Relaxed structures from a DFT study of the hcp Ru(0001) / 12.3 S atoms per nm² / hcp Ru(0001) junction

They can include metastable forms and reference structures, such as a clean host or a free molecule. Learned potentials proposed many of the starting structures, and made any amorphous part.

The stack (Ru90S7), relaxed in r2SCAN under constraints:
97
Lattice="8.1127 0 0 -4.0563 7.0258 0 0 0 35" pbc="T T F"
Ru 0 1.561 6.5
Ru 2.704 1.561 6.5
Ru 5.408 1.561 6.5
Ru -1.352 3.903 6.5
Ru 1.352 3.903 6.5
Ru 4.056 3.903 6.5
Ru -2.704 6.245 6.5
Ru 0 6.245 6.5
Ru 2.704 6.245 6.5
Ru 0 0 8.631
Ru 2.704 0 8.631
Ru 5.408 0 8.631
Ru -1.352 2.342 8.631
Ru 1.352 2.342 8.631
Ru 4.056 2.342 8.631
Ru -2.704 4.684 8.631
Ru 0 4.684 8.631
Ru 2.704 4.684 8.631
Ru 0 1.563 10.738
Ru 2.701 1.562 10.739
Ru 5.411 1.562 10.739
Ru -1.351 3.901 10.738
Ru 1.35 3.901 10.738
Ru 0 6.241 10.74
Ru 4.056 3.902 10.774
Ru -2.704 6.245 10.773
Ru 2.703 6.245 10.773
Ru 0 0.009 12.892
Ru 2.704 0.001 12.896
Ru 5.408 0.001 12.896
Ru 1.354 2.341 12.903
Ru 4.056 2.339 12.897
Ru 6.758 2.341 12.903
Ru -2.697 4.679 12.892
Ru 0 4.686 12.903
Ru 2.697 4.679 12.892
Ru 0 1.591 15.007
Ru 2.663 1.583 15.031
Ru 5.45 1.583 15.031
Ru -1.325 3.887 15.007
Ru 1.325 3.887 15.007
Ru 4.056 3.966 14.999
Ru -2.76 6.212 15.001
Ru 0 6.198 15.031
Ru 2.759 6.212 15.001
S 4.056 2.443 16.638
S -1.44 6.975 16.639
S 1.44 6.975 16.639
S 4.056 5.465 16.98
S 0 1.46 17.321
S -1.44 3.954 17.32
S 1.44 3.954 17.32
Ru 1.393 2.32 18.928
Ru 6.719 2.32 18.928
Ru 0 4.731 18.928
Ru 2.731 0.017 18.952
Ru 5.381 0.017 18.952
Ru 4.056 2.313 18.952
Ru 2.759 4.717 18.958
Ru 5.353 4.717 18.958
Ru 4.056 6.964 18.96
Ru 0 1.564 21.063
Ru 2.701 1.562 21.056
Ru 5.41 1.562 21.056
Ru -1.352 3.903 21.063
Ru 1.351 3.903 21.063
Ru 4.056 3.895 21.068
Ru -2.697 6.25 21.068
Ru 0 6.243 21.056
Ru 2.696 6.25 21.068
Ru 0 0.001 23.185
Ru 2.705 0.002 23.221
Ru 5.406 0.002 23.221
Ru 1.355 2.341 23.22
Ru 4.056 2.34 23.221
Ru 6.757 2.341 23.22
Ru -2.704 4.685 23.186
Ru 0 4.688 23.219
Ru 2.703 4.685 23.186
Ru 0 1.561 25.328
Ru 2.704 1.561 25.328
Ru 5.408 1.561 25.328
Ru -1.353 3.903 25.328
Ru 1.352 3.903 25.328
Ru 4.056 3.903 25.328
Ru -2.705 6.245 25.328
Ru 0 6.245 25.328
Ru 2.704 6.245 25.328
Ru 0 0 27.459
Ru 2.704 0 27.459
Ru 5.408 0 27.459
Ru -1.353 2.342 27.459
Ru 1.352 2.342 27.459
Ru 4.056 2.342 27.459
Ru -2.705 4.684 27.459
Ru 0 4.684 27.459
Ru 2.704 4.684 27.459

The stack (Ru90S7), relaxed in r2SCAN under constraints:
97
Lattice="8.1127 0 0 -4.0563 7.0258 0 0 0 35" pbc="T T F"
Ru 0 1.561 6.5
Ru 2.704 1.561 6.5
Ru 5.408 1.561 6.5
Ru -1.352 3.903 6.5
Ru 1.352 3.903 6.5
Ru 4.056 3.903 6.5
Ru -2.704 6.245 6.5
Ru 0 6.245 6.5
Ru 2.704 6.245 6.5
Ru 0 0 8.631
Ru 2.704 0 8.631
Ru 5.408 0 8.631
Ru -1.352 2.342 8.631
Ru 1.352 2.342 8.631
Ru 4.056 2.342 8.631
Ru -2.704 4.684 8.631
Ru 0 4.684 8.631
Ru 2.704 4.684 8.631
Ru -0.011 1.554 10.734
Ru 2.716 1.554 10.734
Ru -1.36 3.907 10.737
Ru 1.352 3.915 10.734
Ru 4.064 3.907 10.737
Ru -2.704 6.235 10.738
Ru 5.409 1.563 10.776
Ru -0.002 6.243 10.776
Ru 2.706 6.243 10.776
Ru 1.352 2.341 12.797
Ru -1.349 2.352 12.889
Ru 4.054 2.352 12.889
Ru -2.704 4.684 12.917
Ru -0.009 4.675 12.888
Ru 2.713 4.675 12.888
Ru -4.046 7.021 12.889
Ru -1.362 7.021 12.889
Ru 1.352 7.025 12.938
Ru -0.015 1.551 14.969
Ru 2.72 1.551 14.969
Ru -1.389 3.922 15.021
Ru 1.352 3.92 14.968
Ru 4.094 3.922 15.02
Ru -2.704 6.202 15.023
Ru 5.409 1.594 15.1
Ru -0.032 6.225 15.101
Ru 2.737 6.225 15.101
S 1.353 2.341 16.626
S 3.964 0.832 16.712
S 6.854 0.832 16.712
S 1.352 5.355 16.712
S -1.23 3.831 17.37
S 3.935 3.831 17.37
S -2.704 6.384 17.371
Ru 4.065 0.773 19.012
Ru 6.752 0.773 19.013
Ru 5.409 3.079 18.975
Ru -1.315 5.483 18.974
Ru 1.352 5.472 19.012
Ru 4.02 5.483 18.974
Ru 1.352 0.833 19.083
Ru 0.048 3.093 19.082
Ru 2.657 3.093 19.081
Ru -0.012 1.553 21.148
Ru 2.717 1.553 21.148
Ru 5.409 1.558 21.115
Ru -1.351 3.901 21.123
Ru 1.352 3.916 21.147
Ru 4.055 3.901 21.122
Ru -2.704 6.243 21.123
Ru 0.001 6.244 21.115
Ru 2.704 6.244 21.115
Ru 1.352 0.776 23.258
Ru 4.06 0.777 23.288
Ru 6.758 0.777 23.288
Ru -0.002 3.122 23.259
Ru 2.707 3.122 23.259
Ru 5.409 3.119 23.28
Ru -1.35 5.464 23.28
Ru 1.352 5.467 23.288
Ru 4.055 5.464 23.28
Ru 0 1.56 25.397
Ru 2.705 1.56 25.397
Ru 5.409 1.56 25.397
Ru -1.352 3.902 25.397
Ru 1.352 3.902 25.397
Ru 4.057 3.902 25.397
Ru -2.704 6.244 25.397
Ru 0 6.244 25.397
Ru 2.705 6.244 25.397
Ru 1.352 0.779 27.528
Ru 4.057 0.779 27.528
Ru 6.761 0.779 27.528
Ru 0 3.121 27.528
Ru 2.705 3.121 27.528
Ru 5.409 3.121 27.528
Ru -1.352 5.463 27.528
Ru 1.353 5.463 27.528
Ru 4.057 5.463 27.528

The stack (Ru90S7), relaxed in r2SCAN under constraints:
97
Lattice="8.1127 0 0 -4.0563 7.0258 0 0 0 35" pbc="T T F"
Ru 0 1.561 6.5
Ru 2.704 1.561 6.5
Ru 5.408 1.561 6.5
Ru -1.352 3.903 6.5
Ru 1.352 3.903 6.5
Ru 4.056 3.903 6.5
Ru -2.704 6.245 6.5
Ru 0 6.245 6.5
Ru 2.704 6.245 6.5
Ru 0 0 8.631
Ru 2.704 0 8.631
Ru 5.408 0 8.631
Ru -1.352 2.342 8.631
Ru 1.352 2.342 8.631
Ru 4.056 2.342 8.631
Ru -2.704 4.684 8.631
Ru 0 4.684 8.631
Ru 2.704 4.684 8.631
Ru 2.704 1.559 10.749
Ru -1.352 3.907 10.74
Ru 1.351 3.904 10.748
Ru 4.058 3.904 10.748
Ru -2.701 6.243 10.74
Ru -0.003 6.243 10.74
Ru 0.002 1.562 10.769
Ru 5.406 1.562 10.769
Ru 2.704 6.242 10.77
Ru 1.351 2.341 12.906
Ru 4.058 2.341 12.906
Ru -1.352 2.356 12.881
Ru -2.703 4.684 12.913
Ru -0.001 4.684 12.913
Ru 2.704 4.683 12.905
Ru -4.044 7.019 12.88
Ru -1.352 7.024 12.913
Ru 1.34 7.019 12.88
Ru -0.047 1.533 14.947
Ru 5.456 1.532 14.947
Ru 2.705 6.299 14.946
Ru -1.352 3.912 15.016
Ru -2.695 6.239 15.016
Ru -0.009 6.239 15.016
Ru 2.704 1.518 15.054
Ru 1.316 3.922 15.054
Ru 4.093 3.923 15.054
S 1.231 2.271 16.659
S 4.178 2.271 16.659
S 2.704 4.824 16.657
S -1.352 3.795 17.317
S -2.797 6.298 17.316
S 0.093 6.298 17.316
S 6.76 0.781 17.401
Ru 2.704 0.034 18.928
Ru 0.032 4.665 18.927
Ru 5.376 4.665 18.927
Ru 1.389 2.362 19.008
Ru 4.02 2.362 19.008
Ru 2.704 4.642 19.005
Ru -1.352 2.359 19.06
Ru -4.041 7.017 19.058
Ru 1.337 7.017 19.058
Ru 1.35 0.792 21.139
Ru 4.059 0.792 21.139
Ru 0.009 3.115 21.14
Ru 2.704 3.124 21.111
Ru 5.4 3.115 21.14
Ru -1.352 5.465 21.091
Ru 1.363 5.461 21.139
Ru 4.046 5.461 21.139
Ru 6.761 0.781 21.231
Ru 2.704 0.003 23.252
Ru 1.36 2.347 23.291
Ru 4.049 2.347 23.291
Ru -1.352 2.355 23.294
Ru 0.002 4.683 23.252
Ru 2.705 4.675 23.29
Ru 5.407 4.683 23.252
Ru -4.045 7.02 23.294
Ru 1.341 7.02 23.294
Ru 1.352 0.782 25.397
Ru 4.057 0.782 25.397
Ru 6.761 0.782 25.397
Ru 0 3.124 25.397
Ru 2.705 3.124 25.397
Ru 5.409 3.124 25.397
Ru -1.352 5.466 25.397
Ru 1.352 5.466 25.397
Ru 4.057 5.466 25.397
Ru 0 0.001 27.528
Ru 2.705 0.001 27.528
Ru 5.409 0.001 27.528
Ru -1.352 2.343 27.528
Ru 1.352 2.343 27.528
Ru 4.057 2.343 27.528
Ru -2.704 4.685 27.528
Ru 0 4.685 27.528
Ru 2.705 4.685 27.528

The stack (Ru90S7), relaxed in r2SCAN under constraints:
97
Lattice="8.1127 0 0 -4.0563 7.0258 0 0 0 35" pbc="T T F"
Ru 0 1.561 6.5
Ru 2.704 1.561 6.5
Ru 5.408 1.561 6.5
Ru -1.352 3.903 6.5
Ru 1.352 3.903 6.5
Ru 4.056 3.903 6.5
Ru -2.704 6.245 6.5
Ru 0 6.245 6.5
Ru 2.704 6.245 6.5
Ru 0 0 8.631
Ru 2.704 0 8.631
Ru 5.408 0 8.631
Ru -1.352 2.342 8.631
Ru 1.352 2.342 8.631
Ru 4.056 2.342 8.631
Ru -2.704 4.684 8.631
Ru 0 4.684 8.631
Ru 2.704 4.684 8.631
Ru -1.352 3.903 10.724
Ru -0.001 1.563 10.751
Ru 2.704 1.561 10.752
Ru 5.41 1.563 10.751
Ru 1.35 3.903 10.752
Ru 4.058 3.903 10.752
Ru -2.704 6.243 10.752
Ru -0.001 6.243 10.752
Ru 2.704 6.244 10.774
Ru 0.001 0.001 12.891
Ru 2.704 0.008 12.897
Ru 5.407 0.001 12.891
Ru -1.352 2.342 12.896
Ru 1.359 2.338 12.896
Ru 4.05 2.338 12.897
Ru -2.704 4.684 12.895
Ru 0 4.684 12.895
Ru 2.704 4.681 12.891
Ru -0.068 1.541 15.014
Ru 5.477 1.541 15.014
Ru -1.352 3.902 14.995
Ru 1.334 3.971 15.013
Ru 4.074 3.971 15.013
Ru -2.756 6.196 15.014
Ru 0.051 6.196 15.014
Ru 2.704 6.243 15.01
Ru 2.704 1.561 15.095
S 1.24 2.407 16.628
S 4.168 2.407 16.628
S -1.352 6.897 16.628
S 6.761 0.909 16.999
S 1.241 5.402 16.995
S 4.167 5.401 16.996
S -1.352 3.903 17.335
Ru 0.003 0.005 18.841
Ru 5.406 0.005 18.841
Ru 2.704 4.684 18.842
Ru 2.704 0.035 18.893
Ru 1.382 2.328 18.895
Ru 4.026 2.328 18.895
Ru 6.761 2.288 18.908
Ru 0.049 4.714 18.905
Ru 5.36 4.714 18.905
Ru 0.002 1.56 20.992
Ru 2.704 1.561 21.006
Ru 5.406 1.56 20.992
Ru 1.355 3.904 20.991
Ru 4.053 3.904 20.991
Ru -2.707 6.248 20.991
Ru 0.002 6.248 20.991
Ru 2.704 6.247 20.957
Ru -1.352 3.904 21.051
Ru 2.704 0.004 23.15
Ru 5.41 0.001 23.122
Ru 8.111 0.001 23.122
Ru 1.354 2.343 23.15
Ru 4.054 2.343 23.15
Ru 6.76 2.335 23.149
Ru 0.008 4.69 23.149
Ru 2.704 4.687 23.122
Ru 5.4 4.69 23.149
Ru 0 1.562 25.26
Ru 2.704 1.562 25.26
Ru 5.408 1.562 25.26
Ru -1.352 3.904 25.26
Ru 1.352 3.904 25.26
Ru 4.056 3.904 25.26
Ru -2.704 6.246 25.26
Ru 0 6.246 25.26
Ru 2.704 6.246 25.26
Ru 0 0.001 27.391
Ru 2.704 0.001 27.391
Ru 5.408 0.001 27.391
Ru -1.352 2.343 27.391
Ru 1.352 2.343 27.391
Ru 4.056 2.343 27.391
Ru -2.704 4.685 27.391
Ru 0 4.685 27.391
Ru 2.704 4.685 27.391

The stack (Ru90S7), relaxed in r2SCAN under constraints:
97
Lattice="8.1127 0 0 -4.0563 7.0258 0 0 0 35" pbc="T T F"
Ru 0 1.561 6.5
Ru 2.704 1.561 6.5
Ru 5.408 1.561 6.5
Ru -1.352 3.903 6.5
Ru 1.352 3.903 6.5
Ru 4.056 3.903 6.5
Ru -2.704 6.245 6.5
Ru 0 6.245 6.5
Ru 2.704 6.245 6.5
Ru 0 0 8.631
Ru 2.704 0 8.631
Ru 5.408 0 8.631
Ru -1.352 2.342 8.631
Ru 1.352 2.342 8.631
Ru 4.056 2.342 8.631
Ru -2.704 4.684 8.631
Ru 0 4.684 8.631
Ru 2.704 4.684 8.631
Ru 5.408 1.558 10.741
Ru -1.344 3.897 10.743
Ru 4.048 3.897 10.742
Ru 0.002 6.245 10.741
Ru 2.702 6.245 10.741
Ru -2.704 6.253 10.743
Ru 0.001 1.561 10.769
Ru 2.703 1.561 10.769
Ru 1.352 3.901 10.77
Ru -2.705 4.683 12.84
Ru 2.706 0.002 12.899
Ru 5.408 0.001 12.885
Ru 8.11 0.002 12.899
Ru -1.35 2.339 12.9
Ru 1.352 2.341 12.934
Ru 4.054 2.339 12.9
Ru 0.003 4.684 12.9
Ru 2.701 4.684 12.9
Ru 5.408 1.527 14.998
Ru -0.003 1.557 15.05
Ru 2.707 1.557 15.05
Ru -1.304 3.874 14.986
Ru 1.352 3.904 15.049
Ru 4.007 3.874 14.986
Ru -2.705 6.3 14.983
Ru 0.029 6.26 14.996
Ru 2.674 6.26 14.996
S -2.705 4.685 16.556
S 1.352 0.653 16.892
S -0.111 3.187 16.895
S 2.815 3.186 16.897
S 5.408 1.691 17.263
S -0.112 6.181 17.263
S 2.816 6.181 17.263
Ru 5.408 0.001 18.796
Ru 0.068 0.021 18.877
Ru 2.636 0.021 18.877
Ru 1.352 2.344 18.881
Ru -1.301 2.392 18.877
Ru 4.005 2.392 18.878
Ru -0.018 4.617 18.878
Ru 2.722 4.617 18.878
Ru -2.704 4.685 18.896
Ru -0.001 1.561 21
Ru 2.705 1.561 21
Ru 5.408 1.554 20.994
Ru -1.352 3.904 20.996
Ru 1.352 3.907 21
Ru 4.056 3.904 20.996
Ru -2.704 6.246 20.995
Ru 0.006 6.25 20.994
Ru 2.697 6.25 20.995
Ru 0.001 -0.001 23.14
Ru 5.408 0 23.139
Ru -1.353 2.345 23.139
Ru 1.352 2.344 23.117
Ru 4.056 2.345 23.139
Ru -0.002 4.685 23.14
Ru 2.706 4.685 23.14
Ru -1.354 7.025 23.14
Ru -2.705 4.684 23.168
Ru 0 1.562 25.26
Ru 2.704 1.562 25.26
Ru 5.408 1.562 25.26
Ru -1.353 3.904 25.26
Ru 1.352 3.904 25.26
Ru 4.056 3.904 25.26
Ru -2.705 6.246 25.26
Ru 0 6.246 25.26
Ru 2.704 6.246 25.26
Ru 0 0.001 27.391
Ru 2.704 0.001 27.391
Ru 5.408 0.001 27.391
Ru -1.353 2.343 27.391
Ru 1.352 2.343 27.391
Ru 4.056 2.343 27.391
Ru -2.705 4.684 27.391
Ru 0 4.684 27.391
Ru 2.704 4.684 27.391

The stack (Ru90S7), relaxed in r2SCAN under constraints:
97
Lattice="8.1127 0 0 -4.0563 7.0258 0 0 0 35" pbc="T T F"
Ru 0 1.561 6.5
Ru 2.704 1.561 6.5
Ru 5.408 1.561 6.5
Ru -1.352 3.903 6.5
Ru 1.352 3.903 6.5
Ru 4.056 3.903 6.5
Ru -2.704 6.245 6.5
Ru 0 6.245 6.5
Ru 2.704 6.245 6.5
Ru 0 0 8.631
Ru 2.704 0 8.631
Ru 5.408 0 8.631
Ru -1.352 2.342 8.631
Ru 1.352 2.342 8.631
Ru 4.056 2.342 8.631
Ru -2.704 4.684 8.631
Ru 0 4.684 8.631
Ru 2.704 4.684 8.631
Ru 2.705 1.554 10.741
Ru -1.351 3.909 10.743
Ru 1.346 3.906 10.74
Ru 4.063 3.906 10.74
Ru -2.698 6.241 10.743
Ru -0.005 6.241 10.743
Ru 0.004 1.562 10.772
Ru 5.406 1.562 10.772
Ru 2.705 6.242 10.773
Ru 2.706 0.011 12.904
Ru -1.351 2.351 12.889
Ru 1.368 2.351 12.882
Ru 4.043 2.351 12.883
Ru 0.011 4.679 12.904
Ru 2.706 4.665 12.882
Ru 5.4 4.679 12.903
Ru -4.046 7.02 12.889
Ru 1.345 7.02 12.889
Ru 2.707 1.54 15.04
Ru -0.003 1.556 15.001
Ru 5.416 1.556 15.002
Ru -1.35 3.935 14.998
Ru 1.335 3.914 15.04
Ru 4.078 3.913 15.039
Ru -2.671 6.228 14.999
Ru -0.028 6.228 14.999
Ru 2.707 6.25 15.001
S 6.764 0.778 16.644
S 1.254 2.282 16.817
S 4.161 2.283 16.82
S 2.708 4.798 16.815
S -1.347 3.761 17.281
S -2.821 6.314 17.281
S 0.126 6.314 17.281
Ru -1.347 5.462 18.796
Ru 6.766 0.778 18.921
Ru 1.346 0.85 18.904
Ru 4.074 0.85 18.904
Ru 0.063 3.075 18.901
Ru 2.71 3.12 18.936
Ru 5.357 3.074 18.902
Ru 1.426 5.437 18.903
Ru 3.994 5.437 18.903
Ru 0.01 1.562 21.018
Ru 2.711 1.556 21.024
Ru 5.412 1.562 21.018
Ru -1.346 3.904 20.999
Ru 1.355 3.904 21.024
Ru 4.066 3.904 21.024
Ru -2.696 6.243 20.999
Ru 0.005 6.243 21
Ru 2.711 6.24 21.018
Ru 2.711 3.121 23.138
Ru -1.345 5.464 23.147
Ru 1.358 0.778 23.16
Ru 4.065 0.778 23.16
Ru 6.768 0.78 23.184
Ru 0.005 3.12 23.16
Ru 5.418 3.12 23.16
Ru 1.359 5.466 23.16
Ru 4.064 5.466 23.16
Ru 0.008 1.56 25.281
Ru 2.712 1.56 25.281
Ru 5.417 1.56 25.281
Ru -1.344 3.902 25.281
Ru 1.36 3.902 25.281
Ru 4.064 3.902 25.281
Ru -2.696 6.244 25.281
Ru 0.008 6.244 25.281
Ru 2.712 6.244 25.281
Ru 1.36 0.78 27.412
Ru 4.064 0.78 27.412
Ru 6.769 0.78 27.412
Ru 0.008 3.121 27.412
Ru 2.712 3.121 27.412
Ru 5.417 3.121 27.412
Ru -1.344 5.463 27.412
Ru 1.36 5.463 27.412
Ru 4.064 5.463 27.412

The stack (Ru90S7), relaxed in r2SCAN under constraints:
97
Lattice="8.1127 0 0 -4.0563 7.0258 0 0 0 35" pbc="T T F"
Ru 0 1.561 6.5
Ru 2.704 1.561 6.5
Ru 5.408 1.561 6.5
Ru -1.352 3.903 6.5
Ru 1.352 3.903 6.5
Ru 4.056 3.903 6.5
Ru -2.704 6.245 6.5
Ru 0 6.245 6.5
Ru 2.704 6.245 6.5
Ru 0 0 8.631
Ru 2.704 0 8.631
Ru 5.408 0 8.631
Ru -1.352 2.342 8.631
Ru 1.352 2.342 8.631
Ru 4.056 2.342 8.631
Ru -2.704 4.684 8.631
Ru 0 4.684 8.631
Ru 2.704 4.684 8.631
Ru -0.007 1.565 10.735
Ru 2.704 1.575 10.734
Ru 5.415 1.565 10.735
Ru -1.352 3.894 10.736
Ru -2.717 6.238 10.734
Ru 0.012 6.238 10.734
Ru 1.351 3.902 10.778
Ru 4.058 3.902 10.778
Ru 2.704 6.247 10.778
Ru -1.352 7.025 12.796
Ru -0.001 0.012 12.887
Ru 5.409 0.012 12.887
Ru -1.352 2.342 12.915
Ru 1.34 2.336 12.886
Ru 4.068 2.336 12.886
Ru -2.694 4.676 12.887
Ru -0.01 4.676 12.887
Ru 2.704 4.684 12.947
Ru -0.038 1.582 15.023
Ru 2.704 1.594 14.952
Ru 5.446 1.582 15.023
Ru -1.352 3.859 15.025
Ru -2.734 6.226 14.954
Ru 0.03 6.226 14.954
Ru 1.318 3.883 15.122
Ru 4.09 3.883 15.122
Ru 2.704 6.282 15.122
S -1.352 7.025 16.552
S 2.704 3.002 16.732
S 1.25 5.521 16.734
S 4.159 5.521 16.734
S 0.14 1.478 17.363
S 5.269 1.478 17.363
S -1.352 4.062 17.364
Ru 6.761 0.751 18.962
Ru 0.021 3.131 18.961
Ru 2.704 3.129 19.033
Ru 5.388 3.131 18.961
Ru 1.362 5.454 19.037
Ru 4.047 5.454 19.037
Ru 1.375 0.763 19.155
Ru 4.034 0.762 19.155
Ru -1.352 5.482 19.159
Ru 6.761 2.336 21.109
Ru 2.704 4.677 21.138
Ru 1.359 2.338 21.186
Ru 4.05 2.338 21.186
Ru 0.005 4.682 21.188
Ru 5.404 4.682 21.188
Ru 1.351 7.013 21.186
Ru 4.058 7.013 21.186
Ru -1.352 7.02 21.27
Ru 1.339 0.782 23.334
Ru 4.07 0.782 23.334
Ru 6.761 0.773 23.302
Ru 0.001 3.117 23.302
Ru 2.704 3.128 23.313
Ru 5.407 3.117 23.302
Ru -1.352 5.444 23.335
Ru 1.362 5.453 23.314
Ru 4.047 5.453 23.314
Ru 1.352 2.335 25.44
Ru 4.057 2.335 25.44
Ru 6.761 2.335 25.44
Ru 0 4.677 25.44
Ru 2.704 4.677 25.44
Ru 5.409 4.677 25.44
Ru -1.352 7.019 25.44
Ru 1.352 7.019 25.44
Ru 4.057 7.019 25.44
Ru 1.352 0.774 27.571
Ru 4.057 0.774 27.571
Ru 6.761 0.774 27.571
Ru 0 3.116 27.571
Ru 2.704 3.116 27.571
Ru 5.409 3.116 27.571
Ru -1.352 5.458 27.571
Ru 1.352 5.458 27.571
Ru 4.057 5.458 27.571

The stack (Ru89S7), relaxed in r2SCAN under constraints:
96
Lattice="8.1127 0 0 -4.0563 7.0258 0 0 0 35" pbc="T T F"
Ru 0 1.561 6.5
Ru 2.704 1.561 6.5
Ru 5.408 1.561 6.5
Ru -1.352 3.903 6.5
Ru 1.352 3.903 6.5
Ru 4.056 3.903 6.5
Ru -2.704 6.245 6.5
Ru 0 6.245 6.5
Ru 2.704 6.245 6.5
Ru 0 0 8.631
Ru 2.704 0 8.631
Ru 5.408 0 8.631
Ru -1.352 2.342 8.631
Ru 1.352 2.342 8.631
Ru 4.056 2.342 8.631
Ru -2.704 4.684 8.631
Ru 0 4.684 8.631
Ru 2.704 4.684 8.631
Ru 2.708 1.558 10.734
Ru 1.352 3.907 10.733
Ru 0.004 6.246 10.734
Ru -0.001 1.56 10.771
Ru 5.411 1.557 10.768
Ru -1.353 3.907 10.761
Ru 4.065 3.907 10.758
Ru -2.701 6.241 10.761
Ru 2.704 6.248 10.768
Ru 5.419 0.005 12.923
Ru 1.364 2.348 12.867
Ru 4.063 2.341 12.897
Ru -1.346 2.352 12.894
Ru 0.006 4.694 12.887
Ru 2.707 4.687 12.896
Ru 5.407 4.682 12.925
Ru -4.043 7.025 12.894
Ru -1.341 7.024 12.887
Ru 2.665 1.534 14.941
Ru 0.018 1.569 14.939
Ru 1.311 3.88 14.941
Ru 5.471 1.545 15.035
Ru -1.322 3.925 15.024
Ru -0.008 6.237 15.006
Ru -2.667 6.256 15.025
Ru 2.724 6.305 15.037
Ru 4.075 3.91 15.06
S 4.01 2.237 16.642
S 2.593 4.692 16.641
S 7.003 0.917 16.865
S -1.28 3.804 17.309
S 0.183 6.349 17.319
S -2.752 6.351 17.31
Ru 2.763 0.001 18.947
Ru 6.711 2.263 18.927
Ru 0.033 4.731 18.947
Ru 5.384 4.665 18.897
Ru 3.967 7.017 18.928
Ru 4.108 2.36 18.967
Ru 2.748 4.712 18.967
Ru 5.431 0.008 19.118
S 1.61 2.489 19.253
Ru 0.006 1.56 21.093
Ru 2.732 1.554 21.11
Ru 5.425 1.589 21.13
Ru -1.344 3.897 21.083
Ru 1.365 3.923 21.111
Ru 4.088 3.916 21.081
Ru -2.701 6.246 21.084
Ru 0.009 6.245 21.129
Ru 2.741 6.237 21.13
Ru 0.027 0.008 23.225
Ru 5.428 0.006 23.23
Ru 1.369 2.347 23.238
Ru -1.328 2.352 23.225
Ru -2.689 4.687 23.241
Ru 2.717 -0.001 23.261
Ru 4.076 2.356 23.268
Ru 0.01 4.688 23.261
Ru 2.732 4.685 23.268
Ru 0.018 1.565 25.365
Ru 2.722 1.565 25.365
Ru 5.426 1.565 25.365
Ru -1.334 3.907 25.365
Ru 1.37 3.907 25.365
Ru 4.074 3.907 25.365
Ru -2.686 6.249 25.365
Ru 0.018 6.249 25.365
Ru 2.722 6.249 25.365
Ru 0.018 0.004 27.496
Ru 2.722 0.004 27.496
Ru 5.426 0.004 27.496
Ru -1.334 2.346 27.496
Ru 1.37 2.346 27.496
Ru 4.074 2.346 27.496
Ru -2.686 4.688 27.496
Ru 0.018 4.688 27.496
Ru 2.722 4.688 27.496

The stack (Ru89S7), relaxed in r2SCAN under constraints:
96
Lattice="8.1127 0 0 -4.0563 7.0258 0 0 0 35" pbc="T T F"
Ru 0 1.561 6.5
Ru 2.704 1.561 6.5
Ru 5.408 1.561 6.5
Ru -1.352 3.903 6.5
Ru 1.352 3.903 6.5
Ru 4.056 3.903 6.5
Ru -2.704 6.245 6.5
Ru 0 6.245 6.5
Ru 2.704 6.245 6.5
Ru 0 0 8.631
Ru 2.704 0 8.631
Ru 5.408 0 8.631
Ru -1.352 2.342 8.631
Ru 1.352 2.342 8.631
Ru 4.056 2.342 8.631
Ru -2.704 4.684 8.631
Ru 0 4.684 8.631
Ru 2.704 4.684 8.631
Ru 0.001 1.552 10.728
Ru -1.358 3.908 10.734
Ru -0.008 6.246 10.734
Ru 2.714 6.249 10.728
Ru 2.71 1.556 10.771
Ru 5.407 1.561 10.757
Ru 1.354 3.901 10.765
Ru 4.065 3.9 10.77
Ru -2.707 6.247 10.754
Ru 2.693 0.012 12.912
Ru 1.349 2.32 12.865
Ru 4.045 2.349 12.903
Ru -1.343 2.356 12.885
Ru -0.01 4.689 12.866
Ru 2.722 4.698 12.865
Ru 5.393 4.689 12.911
Ru -4.043 7.019 12.914
Ru 1.346 7.011 12.884
S 5.641 1.424 14.74
Ru 1.356 3.902 14.877
Ru 0.033 1.55 15.027
Ru -1.312 3.909 15.047
Ru 0.015 6.205 15.047
Ru 2.728 6.224 15.027
Ru 2.635 1.646 15.067
Ru 3.948 3.919 15.067
Ru -2.748 6.271 15.097
S 2.758 0.106 16.686
S 0.165 4.588 16.676
S 5.343 4.585 16.685
S 2.927 2.995 17.128
S -0.065 1.673 17.351
S 2.575 6.245 17.352
Ru 0 0.001 18.933
Ru 1.397 2.367 18.958
Ru 2.706 4.633 18.957
Ru -2.684 4.682 18.97
Ru -0.026 4.701 18.989
Ru -1.34 7.012 18.97
Ru 5.349 0.032 19.051
Ru 4.056 2.342 19.054
Ru 6.704 2.378 19.052
Ru -0.011 1.57 21.097
Ru 2.693 1.56 21.099
Ru 5.403 1.564 21.126
Ru -1.358 3.913 21.107
Ru 1.346 3.907 21.071
Ru 4.052 3.913 21.099
Ru -0.011 6.244 21.107
Ru -2.723 6.255 21.069
Ru 2.69 6.251 21.098
Ru 2.687 0.005 23.232
Ru 8.105 0.005 23.235
Ru 1.339 2.354 23.225
Ru 4.04 2.351 23.222
Ru 2.688 4.69 23.225
Ru 5.395 4.696 23.232
Ru 5.392 0.005 23.259
Ru 6.748 2.354 23.259
Ru -0.012 4.692 23.259
Ru -0.015 1.57 25.362
Ru 2.689 1.57 25.362
Ru 5.393 1.57 25.362
Ru -1.367 3.912 25.362
Ru 1.337 3.912 25.362
Ru 4.041 3.912 25.362
Ru -2.719 6.254 25.362
Ru -0.015 6.254 25.362
Ru 2.689 6.254 25.362
Ru 2.689 0.008 27.493
Ru 5.393 0.008 27.493
Ru 8.097 0.008 27.493
Ru 1.337 2.35 27.493
Ru 4.041 2.35 27.493
Ru 6.745 2.35 27.493
Ru -0.015 4.692 27.493
Ru 2.689 4.692 27.493
Ru 5.393 4.692 27.493
